Relaxed structures: Cmce LaOS(201) on P-4m2 Ga2AsP(100) [zincblende (110)]

2 cells of LaOS(201) on 5 of Ga2AsP(100), with [11-2] along [02-1]; the film is strained by +4.7% and −1.1% in the plane and −1.8% along its normal. The learned potential PET-MAD placed the film on the substrate, for up to three pairs of terminations. DFT then relaxed up to 6 Å on each side of the interface, with the rest of the substrate held and the rest of the film rigid, and the same atoms of each slab alone.

The interface (30 As, 60 Ga, 36 La, 36 O, 30 P and 36 S atoms), relaxed in r2SCAN+rVV10:
228
Lattice="-7.8245 5.5611 0 -3.9122 -11.1223 0 0 0 56" pbc="T T F"
As -3.912 -10.952 6.525
As -7.824 -5.391 6.525
As -3.912 -5.391 6.525
As -7.824 0.17 6.525
As -3.912 0.17 6.525
Ga -9.781 -6.575 7.26
Ga -5.869 -6.575 7.26
Ga -9.781 -1.014 7.26
Ga -5.869 -1.014 7.26
Ga -1.956 -1.014 7.26
Ga -3.906 -9.687 8.646
Ga -7.818 -4.126 8.646
Ga -3.906 -4.126 8.646
Ga -7.818 1.435 8.646
Ga -3.906 1.435 8.646
P -5.863 -8.339 8.794
P -9.775 -2.777 8.794
P -5.863 -2.777 8.794
P -1.951 -2.777 8.794
P -5.863 2.784 8.794
As -3.908 -11.084 10.686
Ga -5.864 -6.972 10.744
As -7.821 -5.523 10.686
As -3.908 -5.523 10.686
Ga -9.776 -1.411 10.744
Ga -5.864 -1.411 10.744
Ga -1.952 -1.411 10.744
As -7.821 0.038 10.686
As -3.908 0.038 10.686
Ga -5.864 4.15 10.744
Ga -3.912 -9.683 12.671
P -5.868 -8.342 12.671
Ga -7.825 -4.122 12.671
Ga -3.912 -4.122 12.671
P -9.781 -2.781 12.671
P -5.868 -2.781 12.671
P -1.956 -2.781 12.671
Ga -7.825 1.439 12.671
Ga -3.912 1.439 12.671
P -5.868 2.781 12.671
Ga -5.868 -7 14.627
As -7.824 -5.561 14.627
As -3.912 -5.561 14.627
Ga -9.781 -1.439 14.627
Ga -5.868 -1.439 14.627
Ga -1.956 -1.439 14.627
As -7.824 0 14.627
As -3.912 0 14.627
As 0 0 14.627
Ga -5.868 4.122 14.627
Ga -3.912 -9.683 16.584
P -5.868 -8.342 16.584
Ga -7.825 -4.122 16.584
Ga -3.912 -4.122 16.584
P -9.781 -2.781 16.584
P -5.868 -2.781 16.584
P -1.956 -2.781 16.584
Ga -7.825 1.439 16.584
Ga -3.912 1.439 16.584
P -5.868 2.781 16.584
Ga -5.868 -7 18.54
As -7.824 -5.561 18.54
As -3.912 -5.561 18.54
Ga -9.781 -1.439 18.54
Ga -5.868 -1.439 18.54
Ga -1.956 -1.439 18.54
As -7.824 0 18.54
As -3.912 0 18.54
As 0 0 18.54
Ga -5.868 4.122 18.54
Ga -3.912 -9.683 20.496
P -5.868 -8.342 20.496
Ga -7.825 -4.122 20.496
Ga -3.912 -4.122 20.496
P -9.781 -2.781 20.496
P -5.868 -2.781 20.496
P -1.956 -2.781 20.496
Ga -7.825 1.439 20.496
Ga -3.912 1.439 20.496
P -5.868 2.781 20.496
Ga -5.868 -7 22.452
As -7.824 -5.561 22.452
As -3.912 -5.561 22.452
Ga -9.781 -1.439 22.452
Ga -5.868 -1.439 22.452
Ga -1.956 -1.439 22.452
As -7.824 0 22.452
As -3.912 0 22.452
As 0 0 22.452
Ga -5.868 4.122 22.452
Ga -3.913 -9.639 24.362
P -5.89 -8.351 24.368
Ga -3.921 -4.126 24.396
P -9.756 -2.776 24.415
P -5.868 -2.772 24.429
P -1.968 -2.786 24.398
Ga -7.823 1.426 24.434
Ga -3.926 1.437 24.405
P -5.868 2.793 24.413
Ga -7.807 -4.145 24.453
Ga -5.902 -7.082 26.347
Ga -9.783 -6.896 26.309
As -3.921 -5.681 26.284
Ga -1.999 -1.415 26.329
As -0.033 0.008 26.261
Ga -5.83 -1.44 26.403
As -7.826 -0.03 26.446
As -3.941 0.054 26.416
As -7.773 -5.532 26.483
Ga -9.767 -1.546 26.461
Ga -3.894 -4.02 27.978
Ga -7.783 1.836 27.977
Ga -3.821 -9.596 28.107
Ga -4.13 1.769 28.172
P -5.876 -8.379 28.32
P -2.015 -2.718 28.314
Ga -7.816 -3.951 28.418
P -5.961 3.187 28.395
P -9.774 -2.716 28.488
P -5.764 -2.658 28.453
O -4.562 1.069 29.872
S -2.805 -5.402 29.966
S -0.917 0.139 29.954
O -7.439 -4.558 30.176
La -5.784 -6.091 30.283
La -3.605 -0.869 30.252
S -3.182 -6.905 31.421
S -0.787 -1.445 31.364
La -6.799 -2.873 31.739
La -4.742 2.578 31.658
O -6.546 -7.53 31.965
O -4.526 -2.017 32.042
O -5.467 -4.67 32.23
O -3.407 0.79 32.274
La -5.081 -9.594 32.452
La -3.151 -4.034 32.488
S -10.123 -5.554 32.641
S -8.187 -0.033 32.552
S -6.696 1.106 33.542
S -8.64 -4.397 33.62
La -5.826 -6.201 33.985
La -3.839 -0.648 34.015
O -4.442 -8.145 34.237
O -2.456 -2.604 34.248
O -3.548 -5.368 34.397
O -1.551 0.186 34.388
La -7.969 3.837 34.539
La -9.958 -1.735 34.553
S -8.652 -7.628 34.721
S -6.681 -2.038 34.763
S -6.173 -3.75 35.884
S -4.217 1.811 35.884
La -4.775 -9.545 36.144
La -2.819 -3.984 36.144
O -10.28 -3.154 36.433
O -9.287 -0.366 36.428
O -8.324 2.407 36.433
O -7.331 5.196 36.428
La -8.965 -5.153 36.714
La -7.009 0.408 36.714
S -6.183 -6.811 37.026
S -4.227 -1.249 37.026
S -4.617 -5.741 38
S -2.661 -0.18 38
La -9.65 -1.83 38.316
La -7.694 3.731 38.316
O -9.326 -6.616 38.604
O -8.331 -3.828 38.6
O -7.37 -1.055 38.604
O -6.375 1.733 38.6
La -6.016 -3 38.884
La -4.06 2.561 38.884
S -4.625 -8.799 39.147
S -2.669 -3.237 39.147
S -4.199 -10.553 40.21
S -2.243 -4.992 40.21
La -8.669 -5.225 40.47
La -6.713 0.336 40.47
O -7.313 -7.168 40.754
O -6.35 -4.395 40.759
O -5.357 -1.607 40.754
O -4.394 1.166 40.759
La -5.035 -6.395 41.04
La -3.079 -0.834 41.04
S -10.078 -2.491 41.352
S -8.121 3.07 41.352
S -8.512 -1.422 42.326
S -6.555 4.14 42.326
La -5.72 -3.072 42.642
La -3.764 2.489 42.642
O -5.396 -7.858 42.93
O -4.402 -5.069 42.926
O -3.44 -2.297 42.93
O -2.445 0.492 42.926
La -4.043 -9.803 43.21
La -2.087 -4.241 43.21
S -8.52 -4.479 43.473
S -6.564 1.082 43.473
S -8.016 -6.238 44.532
S -6.06 -0.677 44.532
La -4.736 -6.456 44.794
La -2.78 -0.895 44.794
O -3.309 -8.406 45.001
O -1.353 -2.844 45.001
O -2.48 -5.572 45.102
O -0.524 -0.011 45.102
La -8.928 -2.01 45.291
La -6.972 3.551 45.291
S -6.015 -3.758 45.764
S -4.059 1.803 45.764
S -6.429 -8.227 46.732
S -4.473 -2.666 46.732
La -3.725 -9.655 46.942
La -1.769 -4.094 46.942
O -10.278 -6.171 47.061
O -8.322 -0.61 47.061
O -9.14 -3.495 47.314
O -7.184 2.066 47.314
La -8.035 -5.659 47.523
La -6.079 -0.098 47.523
S -3.714 -6.678 47.926
S -1.758 -1.117 47.926
La -8.835 -1.869 48.945
La -6.879 3.692 48.945
O -8.827 -6.578 49.3
O -6.871 -1.016 49.3
S -3.889 -8.057 49.487
S -1.933 -2.496 49.487

The strained slab of Cmce LaOS(201) alone (36 La, 36 O and 36 S atoms), relaxed in r2SCAN+rVV10:
108
Lattice="-7.8245 5.5611 0 -3.9122 -11.1223 0 0 0 33.6" pbc="T T F"
S -2.942 -5.616 6.987
S -0.986 -0.055 6.986
O -6.819 -4.042 7.159
O -4.863 1.518 7.16
La -5.774 -5.892 7.434
La -3.817 -0.331 7.434
S -3.136 -7.006 8.555
S -1.179 -1.445 8.555
La -6.772 -2.786 8.929
La -4.816 2.775 8.929
O -6.534 -7.437 9.073
O -4.577 -1.877 9.074
O -5.378 -4.664 9.388
O -3.422 0.897 9.388
La -5.061 -9.568 9.522
La -3.105 -4.007 9.522
S -10.165 -5.554 9.685
S -8.209 0.008 9.685
S -8.67 -4.45 10.704
S -6.714 1.111 10.704
La -5.769 -6.196 11.105
La -3.813 -0.635 11.106
O -4.418 -8.157 11.329
O -2.462 -2.596 11.329
O -3.499 -5.348 11.486
O -1.543 0.213 11.486
La -9.941 -1.713 11.662
La -7.985 3.848 11.662
S -8.621 -7.564 11.921
S -6.665 -2.003 11.921
S -6.168 -3.739 12.995
S -4.212 1.822 12.995
La -4.77 -9.533 13.255
La -2.814 -3.972 13.255
O -10.275 -3.142 13.544
O -9.282 -0.354 13.539
O -8.319 2.419 13.544
O -7.326 5.207 13.539
La -8.96 -5.142 13.825
La -7.004 0.419 13.825
S -6.178 -6.799 14.137
S -4.222 -1.238 14.137
S -4.612 -5.73 15.111
S -2.656 -0.169 15.111
La -9.646 -1.819 15.427
La -7.689 3.742 15.427
O -9.321 -6.605 15.715
O -8.327 -3.817 15.711
O -7.365 -1.044 15.715
O -6.37 1.744 15.711
La -6.012 -2.989 15.995
La -4.056 2.572 15.995
S -4.62 -8.787 16.258
S -2.664 -3.226 16.258
S -4.194 -10.541 17.321
S -2.238 -4.98 17.321
La -8.664 -5.214 17.581
La -6.708 0.347 17.581
O -7.308 -7.157 17.865
O -6.345 -4.384 17.87
O -5.352 -1.595 17.865
O -4.389 1.177 17.87
La -5.03 -6.383 18.151
La -3.074 -0.822 18.151
S -10.073 -2.479 18.463
S -8.117 3.082 18.463
S -8.507 -1.41 19.437
S -6.551 4.151 19.437
La -5.715 -3.06 19.753
La -3.759 2.501 19.753
O -5.391 -7.846 20.041
O -4.397 -5.058 20.037
O -3.435 -2.285 20.041
O -2.441 0.503 20.037
La -4.038 -9.791 20.321
La -2.082 -4.23 20.321
S -8.515 -4.468 20.584
S -6.559 1.094 20.584
S -8.011 -6.227 21.642
S -6.055 -0.666 21.642
La -4.731 -6.445 21.905
La -2.775 -0.883 21.905
O -3.304 -8.394 22.112
O -1.348 -2.833 22.112
O -2.475 -5.561 22.213
O -0.519 0.001 22.213
La -8.923 -1.998 22.402
La -6.967 3.563 22.402
S -6.01 -3.747 22.875
S -4.054 1.814 22.875
S -6.424 -8.215 23.843
S -4.468 -2.654 23.843
La -3.72 -9.644 24.053
La -1.764 -4.083 24.053
O -10.274 -6.159 24.172
O -8.318 -0.598 24.172
O -9.135 -3.484 24.425
O -7.179 2.077 24.425
La -8.03 -5.647 24.634
La -6.074 -0.086 24.634
S -3.709 -6.666 25.037
S -1.753 -1.105 25.037
La -8.83 -1.858 26.056
La -6.874 3.704 26.056
O -8.822 -6.566 26.411
O -6.866 -1.005 26.411
S -3.884 -8.046 26.598
S -1.928 -2.485 26.598

The interface (30 As, 60 Ga, 36 La, 36 O, 30 P and 36 S atoms), relaxed in r2SCAN+rVV10:
228
Lattice="-7.8245 5.5611 0 -3.9122 -11.1223 0 0 0 56" pbc="T T F"
P -5.868 -8.175 6.553
P -9.78 -2.614 6.553
P -5.868 -2.614 6.553
P -1.956 -2.614 6.553
P -5.868 2.947 6.553
Ga -3.914 -9.314 7.094
Ga -7.826 -3.753 7.094
Ga -3.914 -3.753 7.094
Ga -7.826 1.808 7.094
Ga -3.914 1.808 7.094
Ga -5.863 -7.006 8.621
Ga -9.775 -1.445 8.621
Ga -5.863 -1.445 8.621
Ga -1.951 -1.445 8.621
Ga -5.863 4.116 8.621
As -7.82 -5.57 8.665
As -3.908 -5.57 8.665
As -7.82 -0.009 8.665
As -3.908 -0.009 8.665
As -7.82 5.553 8.665
Ga -3.91 -9.679 10.635
P -5.867 -8.326 10.622
Ga -7.823 -4.118 10.635
Ga -3.91 -4.118 10.635
P -9.779 -2.765 10.622
P -5.867 -2.765 10.622
P -1.955 -2.765 10.622
Ga -7.823 1.444 10.635
Ga -3.91 1.443 10.635
P -5.867 2.796 10.622
Ga -5.868 -7 12.582
As -7.824 -5.561 12.582
As -3.912 -5.561 12.582
Ga -9.781 -1.439 12.582
Ga -5.868 -1.439 12.582
Ga -1.956 -1.439 12.582
As -7.824 0 12.582
As -3.912 0 12.582
As 0 0 12.582
Ga -5.868 4.122 12.582
Ga -3.912 -9.683 14.538
P -5.868 -8.342 14.538
Ga -7.825 -4.122 14.538
Ga -3.912 -4.122 14.538
P -9.781 -2.781 14.538
P -5.868 -2.781 14.538
P -1.956 -2.781 14.538
Ga -7.825 1.439 14.538
Ga -3.912 1.439 14.538
P -5.868 2.781 14.538
Ga -5.868 -7 16.495
As -7.824 -5.561 16.495
As -3.912 -5.561 16.495
Ga -9.781 -1.439 16.495
Ga -5.868 -1.439 16.495
Ga -1.956 -1.439 16.495
As -7.824 0 16.495
As -3.912 0 16.495
As 0 0 16.495
Ga -5.868 4.122 16.495
Ga -3.912 -9.683 18.451
P -5.868 -8.342 18.451
Ga -7.825 -4.122 18.451
Ga -3.912 -4.122 18.451
P -9.781 -2.781 18.451
P -5.868 -2.781 18.451
P -1.956 -2.781 18.451
Ga -7.825 1.439 18.451
Ga -3.912 1.439 18.451
P -5.868 2.781 18.451
Ga -5.868 -7 20.407
As -7.824 -5.561 20.407
As -3.912 -5.561 20.407
Ga -9.781 -1.439 20.407
Ga -5.868 -1.439 20.407
Ga -1.956 -1.439 20.407
As -7.824 0 20.407
As -3.912 0 20.407
As 0 0 20.407
Ga -5.868 4.122 20.407
Ga -3.912 -9.683 22.363
P -5.868 -8.342 22.363
Ga -7.825 -4.122 22.363
Ga -3.912 -4.122 22.363
P -9.781 -2.781 22.363
P -5.868 -2.781 22.363
P -1.956 -2.781 22.363
Ga -7.825 1.439 22.363
Ga -3.912 1.439 22.363
P -5.868 2.781 22.363
Ga -5.875 -7.002 24.291
As -3.929 -5.55 24.331
As -11.713 -5.546 24.349
Ga -9.782 -1.43 24.314
Ga -5.882 -1.432 24.302
Ga -1.96 -1.387 24.26
As -7.823 0.024 24.347
As -3.936 0.003 24.3
As -7.823 -5.548 24.351
Ga -5.853 4.111 24.352
P -1.99 -2.779 26.148
P -5.88 -8.459 26.175
Ga -7.788 -4.117 26.334
Ga -3.961 -4.097 26.297
P -9.779 -2.808 26.29
P -5.906 -2.717 26.298
Ga -3.943 1.359 26.306
Ga -7.823 1.542 26.268
Ga -3.905 -9.792 26.423
P -5.819 2.815 26.368
Ga -5.865 -6.845 27.806
Ga -9.71 -1.025 27.785
Ga -1.858 -1.332 27.953
Ga -6.113 -1.089 28.042
Ga -9.775 -6.802 28.284
As -3.951 -5.532 28.307
As -3.922 -0.063 28.301
As -7.729 -5.409 28.42
As -7.934 0.439 28.407
As -3.919 -11.039 28.514
O -6.53 -1.765 29.769
S -4.834 -8.192 29.926
S -2.85 -2.644 29.904
O -5.497 3.749 30.074
La -5.552 -3.657 30.255
La -3.851 2.246 30.277
S -2.733 -4.229 31.328
S -5.168 -9.696 31.406
La -6.712 -0.237 31.591
La -8.792 -5.668 31.691
O -4.623 0.79 31.95
O -6.516 -4.809 32.025
O -7.467 -7.455 32.205
O -5.383 -2.017 32.209
La -3.135 -1.26 32.408
La -5.141 -6.826 32.456
S -10.172 -2.826 32.513
S -8.188 2.777 32.61
S -8.675 -1.685 33.492
S -6.704 3.939 33.584
La -5.823 -3.439 33.985
La -3.903 2.123 33.958
O -4.441 -5.393 34.212
O -2.511 0.182 34.202
O -3.534 -2.603 34.344
O -5.534 -8.159 34.362
La -4.115 -10.088 34.516
La -2.126 -4.516 34.499
S -8.665 -4.83 34.725
S -6.73 0.696 34.677
S -8.157 -6.542 35.846
S -6.2 -0.981 35.846
La -4.803 -6.776 36.107
La -2.846 -1.215 36.107
O -3.447 -8.719 36.391
O -2.483 -5.946 36.395
O -1.49 -3.158 36.391
O -0.527 -0.385 36.395
La -8.992 -2.384 36.676
La -7.036 3.177 36.676
S -6.211 -4.042 36.988
S -4.255 1.52 36.988
S -6.601 -8.533 37.963
S -4.645 -2.972 37.963
La -3.81 -10.184 38.278
La -1.854 -4.622 38.278
O -9.354 -3.848 38.567
O -8.359 -1.059 38.562
O -7.398 1.714 38.567
O -6.403 4.502 38.562
La -8 -5.792 38.846
La -6.044 -0.231 38.846
S -4.653 -6.03 39.11
S -2.697 -0.468 39.11
S -4.227 -7.784 40.172
S -2.271 -2.223 40.172
La -8.697 -2.456 40.433
La -6.741 3.105 40.433
O -8.334 -7.187 40.721
O -7.341 -4.399 40.717
O -6.378 -1.626 40.721
O -5.385 1.162 40.717
La -5.062 -3.626 41.002
La -3.106 1.935 41.002
S -4.237 -10.844 41.314
S -2.281 -5.283 41.314
S -10.495 -4.214 42.289
S -8.539 1.347 42.289
La -7.704 -5.864 42.604
La -5.748 -0.303 42.604
O -6.385 -7.862 42.888
O -5.424 -5.089 42.893
O -4.429 -2.301 42.888
O -3.468 0.472 42.893
La -4.07 -7.034 43.173
La -2.114 -1.472 43.173
S -8.547 -1.71 43.436
S -6.591 3.851 43.436
S -8.044 -3.469 44.494
S -6.088 2.092 44.494
La -4.764 -3.687 44.757
La -2.808 1.874 44.757
O -3.336 -5.637 44.964
O -1.38 -0.076 44.964
O -4.464 -8.364 45.064
O -2.507 -2.803 45.064
La -10.912 -4.802 45.253
La -8.956 0.759 45.253
S -7.999 -6.55 45.726
S -6.043 -0.989 45.726
S -6.457 -5.458 46.694
S -4.501 0.103 46.694
La -3.753 -6.886 46.904
La -1.797 -1.325 46.904
O -10.306 -3.402 47.024
O -8.35 2.159 47.024
O -9.167 -0.726 47.276
O -7.211 4.835 47.276
La -8.063 -2.89 47.486
La -6.107 2.671 47.486
S -5.698 -9.47 47.888
S -3.742 -3.909 47.888
La -10.819 -4.661 48.907
La -8.863 0.9 48.907
O -8.855 -3.809 49.263
O -6.899 1.752 49.263
S -3.917 -5.288 49.45
S -1.96 0.273 49.45
